Relaxed structures from a DFT study of Al on Zr's site in a stack of monoclinic ZrO2(010) between TiN(001) electrodes

They can include metastable forms and reference structures, such as a clean host or a free molecule. Learned potentials proposed many of the starting structures, and made any amorphous part.

A periodic cell (AlN60O112Ti60Zr55, net moment 0.7 μB), relaxed in r2SCAN:
288
Lattice="10.6607 0 0 3.6445 10.1684 0 0.1102 0.0105 29.9772" pbc="T T T"
Ti 9.641 1.484 0.034
Ti 5.596 2.392 0.04
Ti 1.397 3.228 0.007
Ti 10.287 5.725 0.041
N 8.243 6.112 0.015
Ti 3.179 0.613 0.088
N 7.616 1.908 0.083
Ti 7.925 4.01 0.115
N 5.887 4.428 0.062
Ti 3.811 4.858 0.063
N 12.371 5.257 0.065
Ti 6.2 6.515 0.066
Ti 12.668 7.282 0.096
N 10.635 7.796 0.08
Ti 8.567 8.161 0.092
N 6.495 8.658 0.072
Ti 4.492 8.984 0.052
Ti 10.901 9.968 0.114
Ti 5.244 0.192 2.124
N 3.164 0.621 2.105
Ti 1.089 1.03 2.082
N 9.69 1.458 2.115
N 5.55 2.316 2.123
Ti 3.469 2.756 2.122
N 1.413 3.146 2.097
Ti 10.019 3.559 2.076
N 7.948 4.002 2.128
N 3.793 4.851 2.127
N 10.316 5.687 2.134
N 6.183 6.54 2.13
Ti 4.112 6.955 2.15
N 12.705 7.382 2.145
N 8.57 8.238 2.144
Ti 6.493 8.664 2.149
N 4.425 9.08 2.109
Ti 13.011 9.516 2.075
Ti 7.629 1.888 2.17
Ti 5.866 4.42 2.164
Ti 12.376 5.262 2.151
Ti 8.253 6.126 2.169
Ti 10.645 7.797 2.16
N 10.953 9.93 2.163
N 5.239 0.197 4.229
Ti 3.16 0.629 4.189
N 1.101 1.04 4.216
Ti 9.702 1.455 4.245
Ti 5.554 2.315 4.242
N 3.485 2.736 4.215
N 10.01 3.574 4.245
Ti 3.797 4.853 4.232
N 8.255 6.12 4.25
Ti 6.188 6.539 4.24
N 4.117 6.972 4.233
Ti 12.701 7.404 4.25
Ti 8.578 8.242 4.24
N 6.5 8.672 4.227
Ti 4.414 9.107 4.227
N 7.627 1.883 4.259
Ti 1.402 3.155 4.251
Ti 7.955 3.994 4.255
N 5.873 4.428 4.252
N 12.39 5.274 4.26
Ti 10.327 5.684 4.266
N 10.638 7.814 4.274
N 13.025 9.512 4.254
Ti 10.977 9.928 4.261
Ti 5.238 0.209 6.317
N 3.173 0.627 6.332
Ti 1.111 1.054 6.345
Ti 3.493 2.723 6.299
N 7.942 3.992 6.346
N 3.808 4.863 6.326
Ti 8.263 6.119 6.333
N 6.189 6.561 6.333
Ti 4.114 7 6.308
Ti 6.509 8.683 6.304
N 4.438 9.109 6.349
N 9.701 1.458 6.378
Ti 7.625 1.857 6.351
N 5.562 2.312 6.367
N 1.421 3.161 6.353
Ti 10.006 3.575 6.421
Ti 5.877 4.435 6.364
Ti 12.401 5.284 6.396
N 10.324 5.697 6.368
N 12.712 7.404 6.37
Ti 10.635 7.818 6.405
N 8.569 8.246 6.351
Ti 13.038 9.513 6.427
N 10.958 9.929 6.364
N 5.243 0.189 8.409
Ti 9.679 1.447 8.446
N 3.5 2.759 8.367
Ti 1.498 3.111 8.409
Ti 7.904 3.97 8.395
Ti 3.856 4.872 8.374
Ti 10.247 5.702 8.415
N 8.256 6.111 8.405
Ti 6.188 6.614 8.405
N 4.134 7.01 8.392
Ti 12.812 7.436 8.436
Ti 8.45 8.286 8.405
N 6.511 8.703 8.415
Ti 4.557 9.092 8.427
Ti 10.887 9.955 8.415
Ti 3.227 0.648 8.497
N 1.123 1.077 8.497
N 7.609 1.837 8.504
Ti 5.524 2.276 8.46
N 5.884 4.451 8.495
N 12.419 5.302 8.524
N 9.992 3.578 8.591
N 10.594 7.808 8.558
N 13.09 9.511 8.635
O 3.271 0.77 10.381
O 3.891 4.872 10.425
O 6.195 6.633 10.443
O 1.356 3.246 10.501
O 7.851 3.744 10.533
O 11.051 9.768 10.478
O 5.625 2.447 10.598
O 4.736 9.185 10.559
O 9.543 1.454 10.69
Zr 5.905 4.65 10.712
Zr 2.009 5.351 10.707
O 10.454 5.653 10.671
O 12.662 7.474 10.672
Zr 10.204 7.833 10.727
O 8.273 8.205 10.669
Zr 9.838 3.64 10.813
Zr 13.338 9.45 10.916
Zr 1.727 1.285 11.319
Zr 7.196 1.5 11.271
Al 6.353 8.257 11.275
O 6.691 9.645 12.587
O 0.43 0.266 12.701
O 5.971 0.479 12.736
O 10.674 3.111 12.681
O 5.444 4.695 12.732
O 12.245 9.925 12.711
O 2.4 5.233 12.785
O 8.242 5.173 12.847
O 5.332 7.497 12.757
O 10.544 7.607 12.777
O 2.644 2.237 12.931
O 7.918 2.424 13.015
Zr 4.289 1.167 13.621
Zr 9.684 1.398 13.687
Zr 4.131 6.071 13.717
Zr 9.407 6.301 13.922
Zr 1.454 3.775 14.047
Zr 6.912 4.065 14.045
Zr 5.439 9.074 14.124
Zr 10.798 9.29 14.072
O 4.9 2.819 14.644
O 3.759 7.884 14.719
O 9.032 8.097 14.738
O 10.798 5.293 15.03
O 10.306 2.75 15.114
O 3.306 0.246 15.17
O 8.626 0.333 15.23
O 5.431 5.317 15.225
O 0.644 0.205 15.346
O 2.803 5.224 15.265
O 5.977 0.281 15.388
O 8.087 5.366 15.368
O 11.776 7.978 15.544
O 2.232 2.798 15.6
O 6.448 7.972 15.638
O 7.446 2.915 15.7
Zr 4.012 3.822 16.242
Zr 13.54 9.037 16.242
Zr 8.22 9.085 16.332
Zr 9.233 3.847 16.399
Zr 11.947 6.23 16.678
Zr 1.969 1.108 16.771
Zr 7.307 1.151 16.8
Zr 6.577 6.247 16.764
O 3.819 2.146 17.424
O 2.954 7.3 17.378
O 8.288 7.34 17.431
O 9.049 2.204 17.571
O 10.488 4.879 17.72
O 5.14 4.832 17.779
O 4.198 9.884 17.84
O 2.477 4.827 17.895
O 6.856 9.923 17.901
O 9.533 9.918 17.88
O 12.209 9.91 17.898
O 7.812 4.859 17.955
O 1.086 2.217 18.209
O 10.974 7.297 18.234
O 6.421 2.233 18.28
O 5.617 7.272 18.287
Zr 3.865 6.201 18.883
Zr 9.234 6.243 18.909
Zr 10.028 1.096 18.963
Zr 4.702 1.151 18.974
Zr 11.847 3.952 19.344
Zr 6.499 3.978 19.38
Zr 5.621 9.017 19.373
Zr 10.949 9.039 19.383
O 4.734 2.909 20.045
O 10.094 2.866 20.051
O 3.859 7.948 20.051
O 9.212 7.957 20.09
O 10.602 5.34 20.422
O 2.592 5.369 20.429
O 0.787 0.245 20.481
O 3.445 0.245 20.482
O 8.762 0.245 20.508
O 6.106 0.26 20.527
O 5.26 5.361 20.496
O 7.939 5.37 20.454
O 2.11 2.871 20.804
O 7.381 2.887 20.876
O 6.572 7.988 20.893
O 11.839 7.974 20.901
Zr 9.156 3.92 21.49
Zr 3.823 3.973 21.513
Zr 13.628 8.982 21.523
Zr 8.312 9.02 21.571
Zr 2.07 1.13 21.975
Zr 6.556 6.243 21.99
Zr 11.848 6.207 21.971
Zr 7.349 1.206 22.078
O 9.086 2.243 22.693
O 3.781 2.28 22.652
O 2.836 7.331 22.715
O 8.255 7.343 22.819
O 10.461 4.778 22.93
O 4.194 9.913 22.979
O 9.494 10.049 23.02
O 2.451 4.804 23.091
O 5.122 4.827 23.062
O 7.758 4.83 23.101
O 1.017 2.251 23.313
O 5.455 7.337 23.321
O 6.853 10.087 23.352
O 10.868 7.258 23.478
O 12.115 10.076 23.47
O 6.424 2.324 23.564
Zr 10.132 1.176 24.14
Zr 9.252 5.954 24.121
Zr 3.819 6.198 24.15
Zr 4.706 1.4 24.251
Zr 10.594 9.01 24.536
Zr 12.032 3.793 24.627
Zr 5.503 8.949 24.567
Zr 6.368 4.205 24.697
O 2.72 2.6 25.513
O 10.231 2.633 25.522
O 4.004 7.785 25.497
O 5.634 0.073 25.622
O 0.84 0.286 25.587
O 5.162 2.87 25.64
O 10.633 5.001 25.563
O 5.17 5.534 25.623
O 2.38 5.639 25.603
O 7.928 5.245 25.676
O 9.632 7.393 25.655
O 6.889 8.298 25.804
O 11.952 8.682 25.98
Zr 11.515 6.647 26.537
Zr 7.835 7.013 26.908
Zr 3.786 3.005 27.318
Zr 4.326 6.761 27.301
Zr 10.172 3.642 27.41
Zr 1.314 0.857 27.557
Zr 5.439 0.198 27.73
O 3.348 0.857 27.745
Zr 12.901 9.459 27.779
O 9.922 1.352 27.858
O 1.494 3.019 27.853
O 10.392 5.661 27.94
O 12.943 7.307 27.933
O 4.4 9.041 27.928
O 5.555 2.242 28.031
O 3.87 4.883 27.968
O 6.21 6.598 27.991
O 8.714 8.362 28.047
O 11.037 10.096 28.034
N 10.099 3.585 29.841
N 1.223 0.999 29.873
N 3.582 2.769 29.929
N 4.225 6.954 29.942
N 13.097 9.493 29.926
N 5.331 0.206 29.973

A periodic cell (AlN60O112Ti60Zr55, net moment 0.6 μB), relaxed in r2SCAN:
288
Lattice="10.6607 0 0 3.6445 10.1684 0 0.1102 0.0105 29.9772" pbc="T T T"
N 5.261 0.176 -0.002
Ti 9.673 1.464 0.034
Ti 5.636 2.375 0.043
Ti 1.439 3.206 0.012
Ti 10.33 5.703 0.046
N 8.283 6.09 0.021
Ti 3.223 0.593 0.09
N 7.655 1.888 0.084
Ti 7.966 3.991 0.117
N 5.928 4.408 0.064
Ti 3.85 4.839 0.065
N 12.413 5.236 0.066
Ti 6.241 6.49 0.064
Ti 12.704 7.262 0.091
N 10.674 7.775 0.076
Ti 8.606 8.136 0.089
N 6.534 8.636 0.072
Ti 4.532 8.959 0.055
Ti 10.94 9.943 0.114
Ti 5.284 0.17 2.123
N 3.209 0.597 2.115
Ti 1.137 1.005 2.075
N 9.735 1.435 2.113
N 5.594 2.293 2.129
Ti 3.515 2.73 2.124
N 1.459 3.122 2.101
Ti 10.064 3.535 2.08
N 7.993 3.979 2.13
N 3.839 4.826 2.131
N 10.361 5.662 2.134
N 6.228 6.516 2.132
Ti 4.16 6.931 2.147
N 12.75 7.358 2.138
N 8.614 8.215 2.141
Ti 6.538 8.639 2.15
N 4.47 9.055 2.108
Ti 13.056 9.494 2.084
Ti 7.671 1.866 2.171
Ti 5.91 4.399 2.167
Ti 12.423 5.236 2.152
Ti 8.296 6.103 2.172
Ti 10.687 7.772 2.158
N 10.995 9.907 2.16
N 5.291 0.171 4.234
Ti 3.213 0.601 4.208
N 1.152 1.014 4.218
Ti 9.753 1.432 4.244
Ti 5.605 2.291 4.246
N 3.537 2.71 4.225
N 10.061 3.546 4.246
Ti 3.849 4.822 4.239
N 8.305 6.094 4.249
Ti 6.234 6.515 4.246
N 4.167 6.946 4.231
Ti 12.754 7.371 4.248
Ti 8.625 8.22 4.24
N 6.551 8.645 4.235
Ti 4.471 9.08 4.222
N 13.075 9.486 4.236
N 7.677 1.858 4.264
Ti 1.456 3.128 4.252
Ti 8.003 3.965 4.258
N 5.924 4.401 4.261
N 12.442 5.244 4.258
Ti 10.378 5.653 4.261
N 10.689 7.789 4.262
Ti 11.022 9.908 4.253
Ti 5.301 0.19 6.328
N 3.234 0.595 6.342
Ti 3.558 2.69 6.319
N 1.48 3.127 6.348
N 3.867 4.833 6.336
Ti 8.315 6.087 6.328
N 6.243 6.536 6.337
Ti 4.172 6.97 6.311
N 8.625 8.221 6.338
Ti 6.569 8.65 6.322
N 4.494 9.079 6.345
Ti 1.167 1.031 6.354
N 9.755 1.428 6.381
Ti 7.678 1.834 6.36
N 5.621 2.288 6.389
Ti 10.059 3.544 6.418
N 7.996 3.964 6.353
Ti 5.933 4.412 6.382
Ti 12.457 5.238 6.385
N 10.38 5.664 6.359
N 12.766 7.372 6.356
Ti 10.684 7.787 6.383
Ti 13.094 9.489 6.374
N 11.017 9.903 6.361
N 5.314 0.171 8.417
N 3.563 2.706 8.423
Ti 1.567 3.072 8.393
Ti 7.944 3.957 8.406
Ti 3.934 4.84 8.389
Ti 10.301 5.669 8.405
N 8.317 6.086 8.401
Ti 6.245 6.604 8.401
N 4.182 6.984 8.387
Ti 12.847 7.419 8.401
Ti 8.575 8.25 8.387
Ti 4.536 9.085 8.422
Ti 10.993 9.917 8.424
Ti 3.296 0.596 8.453
N 1.184 1.049 8.514
Ti 9.736 1.361 8.461
N 7.674 1.813 8.525
Ti 5.582 2.26 8.515
N 5.947 4.448 8.54
N 12.477 5.255 8.509
N 10.67 7.77 8.514
N 6.569 8.665 8.467
N 13.122 9.471 8.536
N 10.048 3.539 8.569
O 3.978 4.874 10.443
O 3.259 0.335 10.453
O 1.412 3.195 10.485
O 7.909 3.777 10.531
O 6.267 6.765 10.487
O 8.487 8.231 10.487
O 4.716 9.269 10.478
O 11.181 9.715 10.513
O 5.706 2.456 10.637
O 12.644 7.368 10.598
O 9.677 1.405 10.705
Zr 2.066 5.245 10.673
O 10.507 5.592 10.659
Zr 10.389 7.779 10.694
Zr 9.883 3.558 10.756
Zr 6.015 4.8 10.786
Al 6.686 8.592 10.779
Zr 1.668 1.215 11.181
Zr 7.255 1.459 11.273
Zr 13.536 9.121 11.298
O 3.881 7.766 12.592
O 6.585 8.917 12.571
O 0.508 0.313 12.714
O 5.981 0.444 12.74
O 10.66 3.109 12.697
O 2.732 1.979 12.764
O 5.33 4.941 12.766
O 2.251 5.137 12.782
O 8.013 5.248 12.817
O 10.508 7.609 12.781
O 12.315 9.892 12.834
O 7.912 2.42 13.028
Zr 4.34 1.235 13.675
Zr 9.669 1.419 13.717
Zr 3.862 6.101 13.715
Zr 9.263 6.345 13.856
Zr 5.302 9.043 14.045
Zr 11.918 3.862 14.127
Zr 6.772 4.125 14.081
Zr 10.757 9.302 14.103
O 4.876 2.903 14.595
O 9.078 8.088 14.809
O 10.665 5.35 15
O 3.227 0.232 15.093
O 3.919 7.813 15.05
O 10.23 2.798 15.152
O 0.563 0.252 15.301
O 8.564 0.373 15.28
O 2.651 5.282 15.286
O 5.318 5.318 15.276
O 7.989 5.393 15.348
O 5.898 0.324 15.378
O 2.212 2.796 15.506
O 11.798 7.995 15.523
O 6.479 7.959 15.554
O 7.358 2.948 15.709
Zr 3.918 3.901 16.266
Zr 8.136 9.104 16.307
Zr 13.509 9.062 16.278
Zr 9.116 3.898 16.42
Zr 1.909 1.134 16.722
Zr 11.851 6.294 16.716
Zr 7.244 1.177 16.809
Zr 6.481 6.298 16.751
O 3.77 2.179 17.375
O 2.802 7.351 17.501
O 8.184 7.389 17.465
O 8.968 2.253 17.593
O 10.41 4.924 17.715
O 5.054 4.863 17.809
O 4.143 9.923 17.828
O 2.412 4.837 17.869
O 7.728 4.9 17.943
O 6.784 9.967 17.869
O 9.47 9.954 17.874
O 12.149 9.954 17.926
O 1.029 2.252 18.165
O 5.514 7.329 18.25
O 10.854 7.36 18.212
O 6.354 2.269 18.283
Zr 3.798 6.235 18.9
Zr 9.153 6.29 18.911
Zr 9.971 1.129 18.959
Zr 4.64 1.185 18.953
Zr 11.788 3.969 19.338
Zr 6.437 4.008 19.382
Zr 5.571 9.052 19.373
Zr 10.886 9.083 19.399
O 4.671 2.939 20.035
O 10.053 2.89 20.049
O 3.839 7.975 20.086
O 9.168 7.987 20.119
O 2.537 5.387 20.422
O 7.885 5.397 20.449
O 10.55 5.369 20.407
O 0.737 0.28 20.471
O 3.393 0.272 20.464
O 6.049 0.301 20.526
O 8.714 0.279 20.523
O 5.209 5.389 20.506
O 2.062 2.895 20.795
O 7.334 2.915 20.872
O 6.534 8.011 20.873
O 11.813 7.991 20.871
Zr 3.779 3.998 21.515
Zr 9.109 3.951 21.486
Zr 13.581 9.012 21.529
Zr 8.259 9.06 21.585
Zr 2.029 1.156 21.967
Zr 11.805 6.231 21.961
Zr 6.515 6.276 21.99
Zr 7.307 1.237 22.081
O 3.747 2.3 22.644
O 9.046 2.278 22.698
O 2.784 7.361 22.724
O 8.201 7.374 22.825
O 10.426 4.805 22.912
O 4.157 9.946 22.977
O 9.462 10.075 23.024
O 2.414 4.829 23.085
O 5.086 4.853 23.064
O 7.728 4.858 23.088
O 0.988 2.278 23.312
O 5.408 7.372 23.311
O 6.817 10.107 23.333
O 10.817 7.297 23.444
O 12.085 10.106 23.471
O 6.379 2.357 23.557
Zr 10.1 1.208 24.143
Zr 9.23 5.981 24.108
Zr 3.787 6.225 24.146
Zr 4.667 1.436 24.263
Zr 10.575 9.035 24.536
Zr 12.028 3.802 24.635
Zr 5.457 8.983 24.564
Zr 6.35 4.235 24.689
O 2.748 2.597 25.482
O 10.22 2.658 25.526
O 10.622 5.026 25.543
O 3.98 7.801 25.503
O 5.625 0.102 25.621
O 0.801 0.304 25.597
O 2.374 5.636 25.607
O 5.159 5.568 25.614
O 9.624 7.411 25.648
O 5.172 2.897 25.655
O 7.905 5.288 25.657
O 6.859 8.364 25.805
O 11.946 8.683 25.97
Zr 11.509 6.651 26.535
Zr 7.811 7.059 26.873
Zr 3.805 2.993 27.322
Zr 4.338 6.754 27.302
Zr 10.203 3.631 27.423
Zr 1.343 0.832 27.591
Zr 5.468 0.193 27.737
O 3.379 0.844 27.741
O 1.531 2.999 27.846
Zr 12.929 9.447 27.761
O 9.95 1.34 27.864
O 10.443 5.638 27.949
O 12.958 7.3 27.927
O 4.427 9.015 27.928
O 5.582 2.231 28.033
O 3.899 4.869 27.967
O 6.229 6.586 27.988
O 8.739 8.348 28.042
O 11.069 10.081 28.034
N 10.14 3.563 29.846
N 1.262 0.977 29.872
N 3.621 2.748 29.934
N 4.262 6.933 29.941
N 13.133 9.474 29.918
